Relaxed crystal structures

FeCo2Sn3 (Pmma), relaxed in r2SCAN:
{"group": "Pmma", "cell": {"a": 5.205, "b": 4.373, "c": 9.236}, "sites": [["Fe", "2a", 0, 0, 0], ["Co", "2c", 0, 0, 0.5], ["Co", "2e", 0.25, 0, 0.2432], ["Sn", "2e", 0.25, 0, 0.7427], ["Sn", "2f", 0.25, 0.5, 0.0876], ["Sn", "2f", 0.25, 0.5, 0.4153]]}

VCoAs (Pnma), relaxed in r2SCAN:
{"group": "Pnma", "cell": {"a": 6.032, "b": 3.73, "c": 6.866}, "sites": [["V", "4c", 0.0241, 0.25, 0.1793], ["Co", "4c", 0.1406, 0.25, 0.5601], ["As", "4c", 0.2629, 0.25, 0.8767]]}

GdCo3Si2 (Imma), relaxed in r2SCAN:
{"group": "Imma", "cell": {"a": 6.778, "b": 9.066, "c": 5.242}, "sites": [["Gd", "4e", 0, 0.25, 0.7155], ["Co", "4c", 0.25, 0.25, 0.25], ["Co", "8f", 0.2792, 0, 0], ["Si", "8h", 0, 0.0794, 0.2024]]}
